Relaxed structures from a DFT study of Nb on Hf's site in free-standing monolayer 1T-HfSe2

They can include metastable forms and reference structures, such as a clean host or a free molecule. Learned potentials proposed many of the starting structures, and made any amorphous part.

A slab (Hf35NbSe72, charge +2, net moment 1 μB), relaxed in r2SCAN+rVV10:
108
Lattice="22.5286 0 0 -11.2643 19.5103 0 0 0 19" pbc="T T F"
Se 5.614 1.083 7.938
Se 9.383 1.088 7.943
Se 13.148 1.088 7.945
Se 16.915 1.083 7.94
Se -0.002 4.315 7.931
Se 3.747 4.321 7.935
Se 7.506 4.335 7.949
Se 18.782 4.318 7.937
Se -1.881 7.579 7.928
Se 1.881 7.58 7.929
Se 5.634 7.582 7.944
Se 16.894 7.581 7.942
Se -3.761 10.837 7.931
Se 0.001 10.837 7.925
Se 3.762 10.838 7.935
Se 7.517 10.843 7.949
Se 15.011 10.843 7.946
Se -5.642 14.093 7.934
Se -1.88 14.093 7.927
Se 1.882 14.093 7.929
Se 5.642 14.093 7.939
Se 9.396 14.105 7.946
Se 13.131 14.106 7.944
Se -3.762 17.348 7.933
Se 0.001 17.349 7.934
Se 3.762 17.349 7.937
Se -7.527 17.351 7.938
Se 7.526 17.352 7.941
Se 1.821 1.05 7.954
Se 20.705 1.051 7.956
Se 11.265 4.338 7.954
Se 15.023 4.334 7.951
Se 9.389 7.589 7.957
Se 13.14 7.588 7.956
Se 11.264 10.846 7.957
Se 11.263 17.405 7.959
Hf 3.767 -0.002 9.499
Hf 7.516 0.001 9.496
Hf 11.263 0.001 9.5
Hf 15.01 0.001 9.5
Hf 18.754 -0.001 9.501
Nb 22.521 0.004 9.48
Hf -1.886 3.27 9.498
Hf 1.884 3.268 9.49
Hf 5.635 3.252 9.503
Hf 9.388 3.254 9.51
Hf 13.139 3.254 9.511
Hf 16.89 3.256 9.507
Hf -3.759 6.511 9.493
Hf 0.002 6.511 9.477
Hf 3.759 6.51 9.496
Hf 7.511 6.503 9.512
Hf 11.264 6.504 9.519
Hf 15.016 6.505 9.512
Hf -5.633 9.756 9.498
Hf -1.877 9.758 9.482
Hf 1.877 9.758 9.484
Hf 5.633 9.755 9.501
Hf 9.387 9.753 9.517
Hf 13.141 9.754 9.516
Hf -7.506 13.002 9.501
Hf -3.753 13.006 9.486
Hf 0 13.007 9.481
Hf 3.752 13.006 9.49
Hf 7.506 13.001 9.506
Hf 11.263 13.002 9.515
Hf -9.378 16.245 9.502
Hf 9.376 16.246 9.501
Hf -5.627 16.257 9.486
Hf -1.876 16.258 9.486
Hf 1.875 16.257 9.489
Hf 5.624 16.254 9.489
Se 0.001 2.101 11.027
Se 1.865 5.403 11.05
Se -3.747 8.667 11.05
Se -0.001 8.664 11.041
Se -1.877 11.922 11.042
Se 1.875 11.922 11.045
Se -3.76 15.178 11.045
Se -0.001 15.174 11.045
Se 3.759 15.178 11.049
Se -9.447 18.464 11.03
Se 9.448 18.463 11.033
Se 3.736 2.16 11.052
Se 7.5 2.162 11.06
Se 11.264 2.163 11.064
Se 15.028 2.163 11.063
Se 18.792 2.159 11.055
Se -1.865 5.405 11.051
Se 5.621 5.415 11.06
Se 9.383 5.417 11.071
Se 13.146 5.418 11.072
Se 16.908 5.416 11.06
Se 3.747 8.666 11.052
Se 7.504 8.673 11.067
Se 11.265 8.674 11.075
Se 15.026 8.674 11.066
Se -5.631 11.929 11.054
Se 5.631 11.929 11.058
Se 9.386 11.933 11.069
Se 13.145 11.933 11.067
Se -7.517 15.193 11.058
Se 7.518 15.194 11.061
Se 11.265 15.198 11.06
Se -5.651 18.426 11.054
Se -1.884 18.423 11.053
Se 1.883 18.423 11.055
Se 5.651 18.426 11.059

A slab (Hf35NbSe72, charge +1), relaxed in r2SCAN+rVV10:
108
Lattice="22.5286 0 0 -11.2643 19.5103 0 0 0 19" pbc="T T F"
Se 5.612 1.086 7.942
Se 9.381 1.09 7.947
Se 13.148 1.09 7.949
Se 16.916 1.085 7.946
Se 0 4.313 7.944
Se 3.743 4.32 7.949
Se -1.88 7.577 7.936
Se 1.879 7.577 7.936
Se 5.634 7.582 7.948
Se 16.894 7.582 7.949
Se -3.761 10.835 7.934
Se 0 10.835 7.926
Se 3.761 10.836 7.934
Se 7.518 10.844 7.949
Se 15.01 10.843 7.949
Se -5.644 14.092 7.935
Se -1.881 14.094 7.925
Se 1.881 14.094 7.926
Se 5.643 14.094 7.937
Se 13.128 14.109 7.948
Se -7.53 17.349 7.942
Se 7.53 17.349 7.946
Se -3.761 17.353 7.933
Se 0 17.352 7.933
Se 3.762 17.352 7.936
Se 1.823 1.054 7.963
Se 20.703 1.054 7.968
Se 7.505 4.334 7.956
Se 11.265 4.338 7.96
Se 15.024 4.333 7.958
Se 18.785 4.32 7.95
Se 9.388 7.588 7.96
Se 13.14 7.587 7.961
Se 11.264 10.845 7.96
Se 9.398 14.11 7.951
Se 11.263 17.401 7.956
Hf 3.775 0.002 9.498
Hf 7.519 0.004 9.5
Hf 11.265 0.003 9.501
Hf 15.013 0.003 9.503
Hf 18.758 0.002 9.502
Hf -1.875 3.259 9.516
Hf 1.873 3.263 9.516
Hf 5.633 3.258 9.509
Hf 9.388 3.255 9.515
Hf 13.141 3.255 9.516
Hf 16.894 3.258 9.512
Hf -3.756 6.504 9.499
Hf -0.001 6.51 9.488
Hf 3.757 6.506 9.499
Hf 7.512 6.505 9.515
Hf 11.265 6.503 9.521
Hf 15.017 6.505 9.516
Hf -5.63 9.751 9.501
Hf -1.878 9.757 9.485
Hf 1.876 9.757 9.484
Hf 5.63 9.752 9.501
Hf 9.388 9.752 9.518
Hf 13.14 9.752 9.518
Hf -7.502 12.995 9.501
Hf -3.751 13.006 9.482
Hf 0 13.006 9.478
Hf 3.75 13.005 9.483
Hf 7.503 12.995 9.502
Hf 11.263 13.001 9.518
Hf -9.367 16.234 9.512
Hf 9.362 16.239 9.517
Hf -5.621 16.258 9.48
Hf -1.875 16.257 9.482
Hf 1.873 16.258 9.484
Hf 5.618 16.256 9.485
Nb 11.273 19.469 9.464
Se 0.001 2.096 11.029
Se 0 8.668 11.043
Se -1.876 11.925 11.039
Se 1.876 11.924 11.04
Se -3.759 15.178 11.04
Se -0.001 15.174 11.039
Se 3.758 15.177 11.043
Se -9.451 18.463 11.034
Se 9.452 18.463 11.034
Se 3.74 2.153 11.059
Se 7.501 2.162 11.062
Se 11.264 2.162 11.066
Se 15.027 2.162 11.065
Se 18.79 2.154 11.062
Se -1.868 5.41 11.059
Se 1.867 5.41 11.06
Se 5.621 5.416 11.064
Se 9.383 5.418 11.074
Se 13.145 5.418 11.074
Se 16.907 5.417 11.066
Se -3.748 8.671 11.052
Se 3.748 8.671 11.052
Se 7.502 8.675 11.067
Se 11.264 8.676 11.075
Se 15.026 8.675 11.067
Se -5.63 11.934 11.053
Se 5.629 11.933 11.053
Se 9.382 11.933 11.068
Se 13.146 11.933 11.066
Se -7.513 15.194 11.06
Se 7.512 15.193 11.064
Se 11.266 15.195 11.061
Se -5.651 18.423 11.053
Se -1.884 18.422 11.051
Se 1.882 18.421 11.052
Se 5.649 18.424 11.056

A slab (Hf35NbSe72, net moment 1 μB), relaxed in r2SCAN+rVV10:
108
Lattice="22.5286 0 0 -11.2643 19.5103 0 0 0 19" pbc="T T F"
Se 9.378 1.085 7.95
Se 13.142 1.085 7.941
Se 16.902 1.086 7.923
Se 20.68 1.059 7.918
Se 11.263 4.335 7.949
Se 15.023 4.334 7.94
Se 18.792 4.324 7.944
Se -1.871 7.579 7.944
Se 13.142 7.588 7.943
Se 16.902 7.585 7.944
Se -3.754 10.839 7.942
Se -0.003 10.834 7.943
Se 3.755 10.834 7.943
Se 7.511 10.839 7.942
Se 11.264 10.844 7.942
Se 15.02 10.845 7.944
Se -5.637 14.1 7.943
Se -1.883 14.09 7.943
Se 1.875 14.089 7.937
Se 5.634 14.088 7.933
Se 9.392 14.095 7.926
Se 13.14 14.112 7.945
Se -0.004 17.345 7.941
Se 3.753 17.346 7.932
Se 7.512 17.343 7.915
Se -7.52 17.364 7.95
Se 11.255 17.379 7.922
Se 1.834 1.063 7.985
Se 5.609 1.081 7.965
Se 0.015 4.315 7.951
Se 3.741 4.319 7.966
Se 7.502 4.332 7.958
Se 1.875 7.577 7.952
Se 5.629 7.581 7.951
Se 9.385 7.587 7.95
Se -3.765 17.346 7.951
Hf 7.508 0 9.508
Hf 11.265 0 9.5
Hf 15.023 0.003 9.492
Hf 18.781 0.007 9.46
Hf -1.844 3.191 9.5
Hf 1.866 3.251 9.543
Hf 5.626 3.25 9.521
Hf 9.387 3.254 9.509
Hf 13.147 3.253 9.501
Hf 16.911 3.257 9.485
Hf -3.742 6.481 9.498
Hf -0.011 6.492 9.51
Hf 3.753 6.502 9.509
Hf 7.512 6.504 9.509
Hf 11.27 6.506 9.503
Hf 15.028 6.507 9.494
Hf -1.884 9.749 9.504
Hf -5.632 9.755 9.498
Hf 1.872 9.75 9.498
Hf 5.632 9.755 9.501
Hf 9.393 9.759 9.503
Hf 13.149 9.762 9.495
Hf -7.522 13.029 9.499
Hf -3.764 13.004 9.503
Hf -0.005 13.004 9.496
Hf 3.753 13.007 9.491
Hf 7.512 13.006 9.492
Hf 11.275 13.02 9.489
Hf -9.419 16.317 9.5
Hf -5.647 16.255 9.508
Hf -1.884 16.257 9.497
Hf 1.876 16.258 9.491
Hf 5.634 16.262 9.478
Hf 9.39 16.259 9.467
Nb -11.261 19.505 9.491
Hf -7.514 19.502 9.538
Se 18.785 2.146 11.047
Se 15.03 2.165 11.047
Se 9.389 11.934 11.049
Se 0.001 15.176 11.05
Se 3.762 15.18 11.043
Se 7.523 15.194 11.037
Se 11.253 15.194 11.049
Se 1.885 18.426 11.049
Se 5.655 18.43 11.034
Se 9.432 18.454 11.014
Se 0.007 2.128 11.075
Se 3.754 2.165 11.085
Se 7.511 2.165 11.068
Se 11.269 2.166 11.058
Se -1.877 5.399 11.053
Se 1.872 5.417 11.076
Se 5.63 5.423 11.068
Se 9.39 5.421 11.063
Se 13.148 5.42 11.055
Se 16.901 5.409 11.053
Se -3.756 8.665 11.053
Se -0.001 8.667 11.058
Se 3.753 8.672 11.059
Se 7.51 8.676 11.059
Se 11.268 8.676 11.056
Se 15.019 8.671 11.055
Se -5.638 11.925 11.053
Se -1.878 11.923 11.055
Se 1.879 11.924 11.05
Se 5.636 11.931 11.05
Se 13.137 11.931 11.054
Se -7.526 15.186 11.053
Se -3.759 15.177 11.057
Se -5.639 18.423 11.074
Se -1.878 18.425 11.058
Se -9.418 18.451 11.078

A slab (Hf35NbSe72, net moment 3 μB), relaxed in r2SCAN+rVV10:
108
Lattice="22.5286 0 0 -11.2643 19.5103 0 0 0 19" pbc="T T F"
Se 1.857 1.087 7.935
Se 13.142 1.08 7.943
Se 16.905 1.076 7.93
Se 20.657 1.078 7.878
Se 0.011 4.328 7.929
Se 3.752 4.331 7.944
Se 7.506 4.334 7.947
Se 11.265 4.334 7.944
Se 15.024 4.333 7.934
Se 18.786 4.33 7.929
Se -1.872 7.586 7.938
Se 1.876 7.585 7.944
Se 5.632 7.586 7.947
Se 9.387 7.588 7.95
Se 13.143 7.588 7.944
Se 16.901 7.589 7.943
Se -3.755 10.845 7.946
Se -0.003 10.84 7.947
Se 3.755 10.839 7.946
Se 7.511 10.841 7.948
Se 11.264 10.844 7.948
Se 1.875 14.093 7.948
Se 5.634 14.093 7.946
Se 9.389 14.096 7.946
Se -0.005 17.34 7.948
Se 3.758 17.339 7.94
Se 7.521 17.336 7.931
Se 11.249 17.359 7.932
Se 5.613 1.077 7.959
Se 9.38 1.08 7.951
Se 15.019 10.848 7.951
Se -5.639 14.106 7.955
Se -1.885 14.095 7.953
Se 13.138 14.112 7.96
Se -3.771 17.341 7.956
Se -7.534 17.356 7.958
Nb 0.002 -0.002 9.498
Hf 7.474 0 9.509
Hf 11.265 0 9.502
Hf 15.055 0.001 9.494
Hf 18.862 0.002 9.473
Hf -1.833 3.17 9.472
Hf 1.861 3.227 9.5
Hf 5.618 3.234 9.499
Hf 9.384 3.242 9.498
Hf 13.153 3.242 9.492
Hf 16.923 3.237 9.472
Hf -3.736 6.47 9.493
Hf -0.008 6.484 9.503
Hf 3.748 6.491 9.501
Hf 7.508 6.497 9.504
Hf 11.271 6.501 9.502
Hf 15.034 6.499 9.491
Hf -1.886 9.747 9.506
Hf 1.873 9.75 9.5
Hf -5.632 9.756 9.501
Hf 5.632 9.754 9.503
Hf 9.392 9.76 9.506
Hf 13.15 9.764 9.498
Hf -7.528 13.042 9.509
Hf -3.77 13.011 9.513
Hf -0.006 13.01 9.504
Hf 3.757 13.013 9.501
Hf 7.516 13.017 9.503
Hf 11.272 13.027 9.5
Hf -9.432 16.34 9.528
Hf -5.659 16.274 9.53
Hf -1.889 16.268 9.512
Hf 1.88 16.268 9.507
Hf 5.645 16.276 9.504
Hf 9.4 16.282 9.502
Hf -7.598 19.507 9.527
Se 15.037 2.17 11.048
Se 18.8 2.153 11.041
Se -1.874 5.397 11.041
Se 16.904 5.404 11.047
Se 5.653 18.434 11.043
Se 0.014 2.15 11.068
Se 3.742 2.173 11.069
Se 7.506 2.171 11.064
Se 11.27 2.17 11.057
Se 1.874 5.413 11.056
Se 5.63 5.416 11.059
Se 9.389 5.417 11.058
Se 13.15 5.415 11.051
Se -3.755 8.662 11.052
Se 0 8.665 11.056
Se 3.754 8.669 11.057
Se 7.51 8.671 11.06
Se 11.269 8.671 11.058
Se 15.02 8.666 11.057
Se -5.637 11.921 11.06
Se -1.879 11.921 11.06
Se 1.878 11.922 11.056
Se 5.633 11.924 11.058
Se 9.389 11.926 11.061
Se 13.137 11.925 11.065
Se -7.522 15.18 11.072
Se -3.76 15.178 11.069
Se 0 15.176 11.061
Se 3.759 15.177 11.057
Se 7.513 15.18 11.059
Se 11.254 15.184 11.072
Se -9.393 18.432 11.122
Se -5.642 18.434 11.072
Se -1.878 18.431 11.061
Se 1.885 18.431 11.054
Se 9.409 18.426 11.065

A slab (Hf35NbSe72, charge +1), relaxed in HSE06:
108
Lattice="22.623 0 0 -11.3115 19.5921 0 0 0 19" pbc="T T F"
Se 5.637 1.099 7.928
Se 9.417 1.097 7.94
Se 13.202 1.096 7.942
Se 16.982 1.095 7.933
Se -1.882 7.608 7.946
Se 1.88 7.609 7.947
Se -3.774 10.88 7.937
Se -0.001 10.881 7.933
Se 3.773 10.882 7.939
Se 7.55 10.894 7.95
Se 15.07 10.894 7.947
Se -5.667 14.151 7.935
Se -1.888 14.154 7.924
Se 1.887 14.154 7.926
Se 5.665 14.154 7.939
Se 13.176 14.172 7.947
Se -7.568 17.414 7.941
Se -3.776 17.429 7.927
Se 0.001 17.426 7.929
Se 3.777 17.428 7.931
Se 7.57 17.411 7.945
Se 11.311 17.491 7.946
Se 20.81 1.049 7.982
Se 1.808 1.05 7.981
Se 0.004 4.331 7.955
Se 3.752 4.341 7.957
Se 18.869 4.342 7.954
Se 7.533 4.356 7.953
Se 11.311 4.359 7.953
Se 15.088 4.355 7.952
Se 5.655 7.62 7.951
Se 9.425 7.624 7.958
Se 13.196 7.623 7.957
Se 16.967 7.619 7.95
Se 11.31 10.894 7.962
Se 9.443 14.176 7.955
Hf 3.801 0.022 9.464
Hf 7.556 0.008 9.501
Hf 11.316 0.008 9.495
Hf 15.08 0.008 9.504
Hf 18.846 0.022 9.467
Hf -1.863 3.24 9.521
Hf 1.861 3.254 9.534
Hf 5.65 3.285 9.51
Hf 9.424 3.272 9.51
Hf 13.199 3.27 9.51
Hf 16.973 3.279 9.507
Hf -3.759 6.516 9.505
Hf -0.004 6.53 9.51
Hf 3.76 6.522 9.502
Hf 7.541 6.536 9.513
Hf 11.312 6.527 9.516
Hf 15.083 6.533 9.512
Hf -5.644 9.78 9.503
Hf -1.885 9.796 9.494
Hf 1.883 9.796 9.495
Hf 5.643 9.786 9.504
Hf 9.427 9.79 9.52
Hf 13.194 9.79 9.52
Hf -7.521 13.032 9.499
Hf 7.522 13.038 9.5
Hf 11.307 13.048 9.53
Hf -3.764 13.063 9.482
Hf 0.001 13.058 9.483
Hf 3.764 13.065 9.485
Hf -9.385 16.27 9.515
Hf -5.638 16.334 9.475
Hf -1.879 16.326 9.48
Hf 1.879 16.328 9.483
Hf 5.638 16.34 9.484
Hf 9.383 16.284 9.532
Nb 11.346 19.442 9.503
Se 0.001 2.097 11.037
Se -1.886 11.979 11.045
Se 1.883 11.979 11.046
Se -3.775 15.246 11.04
Se -0.001 15.243 11.04
Se 3.773 15.246 11.044
Se -9.493 18.545 11.048
Se -5.683 18.507 11.042
Se -1.893 18.503 11.048
Se 1.887 18.504 11.049
Se 5.678 18.509 11.045
Se 9.497 18.549 11.038
Se 3.763 2.149 11.06
Se 7.533 2.174 11.058
Se 11.311 2.174 11.06
Se 15.09 2.176 11.06
Se 18.862 2.153 11.061
Se -1.883 5.43 11.068
Se 1.881 5.433 11.072
Se 5.645 5.44 11.068
Se 9.422 5.443 11.071
Se 13.199 5.443 11.07
Se 16.975 5.438 11.067
Se -3.769 8.712 11.059
Se -0.001 8.708 11.057
Se 3.767 8.712 11.06
Se 7.533 8.712 11.069
Se 11.311 8.712 11.076
Se 15.089 8.711 11.068
Se -5.656 11.99 11.056
Se 5.654 11.989 11.058
Se 9.417 11.983 11.072
Se 13.205 11.983 11.069
Se -7.542 15.266 11.066
Se 7.54 15.263 11.073
Se 11.316 15.258 11.064

A slab (Hf35NbSe72, net moment 1 μB), relaxed in HSE06:
108
Lattice="22.623 0 0 -11.3115 19.5921 0 0 0 19" pbc="T T F"
Se 13.196 1.09 7.94
Se 16.974 1.092 7.921
Se 20.772 1.065 7.921
Se 18.871 4.344 7.944
Se 15.085 4.352 7.94
Se -1.878 7.61 7.944
Se 9.424 7.617 7.95
Se 13.196 7.618 7.943
Se 16.973 7.617 7.944
Se -3.769 10.885 7.941
Se -0.003 10.879 7.941
Se 3.771 10.879 7.939
Se 7.543 10.884 7.939
Se 11.311 10.888 7.94
Se 15.083 10.89 7.944
Se 1.883 14.149 7.933
Se 5.658 14.148 7.929
Se -5.66 14.16 7.943
Se -1.891 14.15 7.941
Se 9.433 14.154 7.921
Se 13.197 14.17 7.944
Se -0.004 17.418 7.939
Se 3.77 17.419 7.929
Se 7.544 17.416 7.911
Se 11.308 17.455 7.922
Se 1.833 1.06 7.991
Se 5.629 1.085 7.968
Se 9.416 1.089 7.951
Se 0.017 4.333 7.954
Se 3.755 4.334 7.969
Se 7.533 4.349 7.959
Se 11.309 4.352 7.95
Se 1.883 7.607 7.952
Se 5.652 7.611 7.951
Se -7.55 17.439 7.953
Se -3.782 17.42 7.951
Nb 0.004 -0.002 9.495
Hf 7.54 -0.001 9.51
Hf 11.313 0 9.5
Hf 15.087 0.002 9.489
Hf 18.862 0.007 9.456
Hf -1.849 3.201 9.5
Hf 1.872 3.264 9.548
Hf 5.649 3.263 9.524
Hf 9.425 3.267 9.511
Hf 13.202 3.267 9.502
Hf 16.982 3.27 9.486
Hf -3.757 6.507 9.499
Hf -0.012 6.52 9.513
Hf 3.767 6.528 9.51
Hf 7.542 6.53 9.511
Hf 11.316 6.533 9.505
Hf 15.09 6.534 9.495
Hf -5.656 9.796 9.499
Hf -1.892 9.79 9.504
Hf 1.881 9.792 9.497
Hf 5.656 9.795 9.5
Hf 9.431 9.8 9.502
Hf 13.203 9.802 9.495
Hf -7.554 13.084 9.498
Hf -3.779 13.058 9.503
Hf -0.004 13.059 9.493
Hf 3.769 13.062 9.488
Hf 7.544 13.062 9.489
Hf 11.323 13.073 9.487
Hf -5.67 16.321 9.511
Hf -1.891 16.325 9.496
Hf 1.885 16.326 9.489
Hf 5.659 16.33 9.478
Hf 9.434 16.328 9.458
Hf -9.462 16.39 9.5
Hf -7.545 19.582 9.545
Se 15.094 2.173 11.047
Se 18.863 2.152 11.045
Se 1.887 11.975 11.049
Se 5.66 11.982 11.048
Se 9.428 11.985 11.047
Se 0.002 15.239 11.049
Se 3.778 15.243 11.041
Se 7.557 15.259 11.033
Se 11.297 15.258 11.045
Se 1.894 18.503 11.049
Se 5.681 18.507 11.032
Se 9.48 18.536 11.009
Se 0.002 2.134 11.078
Se 3.768 2.174 11.089
Se 7.542 2.173 11.071
Se 11.316 2.174 11.06
Se -1.886 5.422 11.054
Se 1.878 5.44 11.08
Se 5.653 5.445 11.071
Se 9.428 5.443 11.066
Se 13.202 5.442 11.057
Se 16.971 5.432 11.055
Se -3.771 8.702 11.054
Se 0 8.705 11.059
Se 3.769 8.709 11.06
Se 7.541 8.713 11.059
Se 11.315 8.712 11.057
Se 15.081 8.707 11.056
Se -5.661 11.975 11.053
Se -1.885 11.974 11.055
Se 13.191 11.981 11.054
Se -7.558 15.248 11.053
Se -3.773 15.24 11.058
Se -9.461 18.525 11.078
Se -5.662 18.499 11.079
Se -1.886 18.502 11.059

A slab (Hf35NbSe72, charge -1, net moment 2 μB), relaxed in r2SCAN+rVV10:
108
Lattice="22.5286 0 0 -11.2643 19.5103 0 0 0 19" pbc="T T F"
Se 1.869 1.065 7.937
Se 5.626 1.083 7.947
Se 9.385 1.084 7.948
Se 13.143 1.084 7.947
Se 16.901 1.083 7.945
Se 20.658 1.065 7.935
Se 7.505 4.333 7.947
Se 11.264 4.335 7.948
Se 15.024 4.333 7.946
Se 9.385 7.588 7.942
Se 13.143 7.588 7.942
Se -3.749 10.836 7.949
Se 3.75 10.836 7.948
Se 7.505 10.843 7.942
Se 11.264 10.845 7.932
Se 15.023 10.843 7.943
Se -5.63 14.096 7.94
Se -1.879 14.087 7.949
Se 1.878 14.087 7.948
Se 5.63 14.097 7.939
Se 9.384 14.103 7.928
Se 13.144 14.105 7.929
Se -3.758 17.343 7.946
Se 0 17.342 7.946
Se 3.757 17.343 7.945
Se -7.51 17.357 7.932
Se 7.51 17.357 7.93
Se 11.264 17.353 7.876
Se 0 4.305 7.963
Se 3.737 4.321 7.962
Se 18.792 4.322 7.961
Se -1.867 7.574 7.958
Se 1.866 7.574 7.958
Se 5.624 7.584 7.951
Se 16.905 7.584 7.951
Se 0 10.83 7.955
Nb 0.001 0.001 9.497
Hf 3.727 0.001 9.503
Hf 7.496 0.001 9.502
Hf 11.264 0 9.502
Hf 15.032 0 9.501
Hf 18.8 0 9.5
Hf -1.831 3.171 9.531
Hf 1.828 3.174 9.531
Hf 5.609 3.25 9.498
Hf 9.38 3.253 9.503
Hf 13.148 3.253 9.503
Hf 16.917 3.251 9.497
Hf -3.734 6.471 9.509
Hf 0 6.471 9.533
Hf 3.736 6.472 9.509
Hf 7.499 6.506 9.495
Hf 11.265 6.51 9.498
Hf 15.03 6.507 9.495
Hf -1.881 9.74 9.514
Hf 1.88 9.74 9.513
Hf -5.632 9.755 9.501
Hf 5.632 9.755 9.501
Hf 9.384 9.77 9.489
Hf 13.145 9.772 9.489
Hf -7.53 13.04 9.493
Hf -3.766 13.004 9.507
Hf -0.001 13 9.504
Hf 3.765 13.003 9.506
Hf 7.53 13.038 9.492
Hf 11.263 13.04 9.468
Hf -5.655 16.262 9.504
Hf -1.885 16.257 9.5
Hf 1.883 16.257 9.5
Hf 5.652 16.26 9.503
Hf 9.432 16.338 9.469
Hf 13.093 16.338 9.471
Se 11.264 8.68 11.047
Se 9.397 11.937 11.044
Se 13.131 11.936 11.044
Se -7.528 15.189 11.041
Se 7.528 15.19 11.039
Se 11.264 15.205 11.037
Se 0 2.158 11.124
Se 3.754 2.154 11.071
Se 7.507 2.168 11.057
Se 11.265 2.169 11.057
Se 15.022 2.168 11.056
Se 18.775 2.154 11.07
Se -1.88 5.406 11.072
Se 1.88 5.406 11.072
Se 5.634 5.414 11.062
Se 9.386 5.424 11.054
Se 13.143 5.424 11.053
Se 16.894 5.414 11.062
Se -3.759 8.667 11.06
Se 0 8.665 11.07
Se 3.759 8.667 11.059
Se 7.515 8.674 11.053
Se 15.014 8.674 11.054
Se -5.641 11.927 11.051
Se -1.879 11.922 11.06
Se 1.879 11.922 11.059
Se 5.641 11.927 11.051
Se -3.759 15.177 11.056
Se 0 15.174 11.054
Se 3.76 15.177 11.055
Se -9.397 18.446 11.066
Se -5.638 18.427 11.057
Se -1.879 18.426 11.056
Se 1.879 18.426 11.055
Se 5.638 18.427 11.056
Se 9.396 18.445 11.063

A slab (Hf35NbSe72, charge -1, net moment 4 μB), relaxed in r2SCAN+rVV10:
108
Lattice="22.5286 0 0 -11.2643 19.5103 0 0 0 19" pbc="T T F"
Se 1.869 1.078 7.889
Se 5.615 1.074 7.94
Se 9.382 1.077 7.943
Se 13.147 1.078 7.942
Se 16.914 1.075 7.94
Se 20.658 1.079 7.888
Se 0 4.317 7.931
Se 3.738 4.326 7.94
Se 7.502 4.331 7.935
Se 11.265 4.333 7.937
Se 15.028 4.331 7.936
Se 18.79 4.326 7.941
Se -1.869 7.58 7.948
Se 1.868 7.58 7.948
Se 5.624 7.586 7.943
Se 9.385 7.589 7.937
Se 13.144 7.589 7.937
Se 16.904 7.587 7.944
Se -3.751 10.842 7.947
Se 3.751 10.842 7.948
Se 7.506 10.847 7.943
Se 11.264 10.849 7.935
Se 15.022 10.847 7.943
Se -5.635 14.102 7.946
Se 5.634 14.102 7.948
Se 9.387 14.11 7.941
Se 13.14 14.111 7.94
Se -3.766 17.338 7.946
Se 0.001 17.338 7.946
Se 3.766 17.338 7.947
Se -7.526 17.351 7.931
Se 7.526 17.35 7.932
Se 11.263 17.351 7.891
Se 0 10.837 7.954
Se -1.88 14.092 7.953
Se 1.88 14.092 7.954
Hf 3.644 -0.001 9.5
Hf 7.463 0 9.499
Hf 11.265 0 9.498
Hf 15.067 0 9.497
Hf 18.885 0 9.498
Nb 22.525 0.001 9.5
Hf -1.821 3.155 9.498
Hf 1.821 3.155 9.499
Hf 5.592 3.228 9.479
Hf 9.374 3.241 9.486
Hf 13.155 3.241 9.487
Hf 16.936 3.23 9.481
Hf -3.731 6.463 9.5
Hf 0 6.459 9.518
Hf 3.731 6.462 9.5
Hf 7.493 6.497 9.486
Hf 11.265 6.503 9.489
Hf 15.034 6.498 9.487
Hf -1.881 9.74 9.511
Hf 1.88 9.739 9.512
Hf -5.633 9.756 9.498
Hf 5.632 9.755 9.499
Hf 9.384 9.77 9.486
Hf 13.144 9.772 9.486
Hf -7.535 13.049 9.498
Hf -3.771 13.013 9.51
Hf 0 13.008 9.509
Hf 3.77 13.012 9.511
Hf 7.534 13.048 9.499
Hf 11.263 13.052 9.48
Hf -5.672 16.282 9.516
Hf -1.89 16.269 9.509
Hf 1.89 16.27 9.51
Hf 5.671 16.281 9.518
Hf -9.443 16.354 9.501
Hf 9.442 16.355 9.502
Se 7.499 2.172 11.05
Se 11.264 2.173 11.049
Se 9.384 5.418 11.043
Se 13.144 5.418 11.044
Se 7.514 8.668 11.049
Se 11.264 8.674 11.043
Se 15.015 8.669 11.05
Se 9.396 11.929 11.05
Se 13.133 11.93 11.05
Se 0 2.161 11.11
Se 3.739 2.16 11.067
Se 15.03 2.172 11.05
Se 18.791 2.159 11.066
Se -1.876 5.4 11.057
Se 1.877 5.4 11.058
Se 5.63 5.408 11.05
Se 16.898 5.408 11.051
Se -3.758 8.664 11.055
Se 0 8.662 11.063
Se 3.758 8.663 11.055
Se -5.64 11.924 11.054
Se -1.88 11.922 11.06
Se 1.879 11.921 11.06
Se 5.64 11.923 11.054
Se -7.525 15.185 11.058
Se -3.763 15.18 11.061
Se 0 15.177 11.059
Se 3.762 15.179 11.062
Se 7.525 15.184 11.058
Se 11.265 15.191 11.068
Se -9.397 18.433 11.111
Se -5.649 18.436 11.057
Se -1.882 18.433 11.054
Se 1.882 18.433 11.053
Se 5.649 18.436 11.057
Se 9.393 18.431 11.112
